Relaxed surfaces of V4SiC2 (P63/mmc)

Miller indices refer to the conventional cell with roughly a = 2.9 Å, c = 21.0 Å. A slab's termination, or an adsorbate's site, needn't be the most stable one. Unless it was free, the lattice is the bulk crystal's, which may come from another functional.

A (0001) slab with C2V4 beyond the crystal's formula (C6Si2V12), relaxed in r2SCAN:
20
Lattice="2.9072 0 0 -1.4536 2.5177 0 0 0 42.2318" pbc="T T F"
V 1.454 0.839 7.276
C 0 0 8.343
V 0 1.678 9.493
V 1.454 0.839 11.723
C 0 0 12.821
V 0 1.678 13.968
Si 1.454 0.839 15.87
V 0 1.678 17.765
C 0 0 18.914
V 1.454 0.839 20.023
V 0 1.678 22.209
C 0 0 23.318
V 1.454 0.839 24.467
Si 0 1.678 26.361
V 1.454 0.839 28.264
C 0 0 29.411
V 0 1.678 30.509
V 1.454 0.839 32.739
C 0 0 33.889
V 0 1.678 34.956
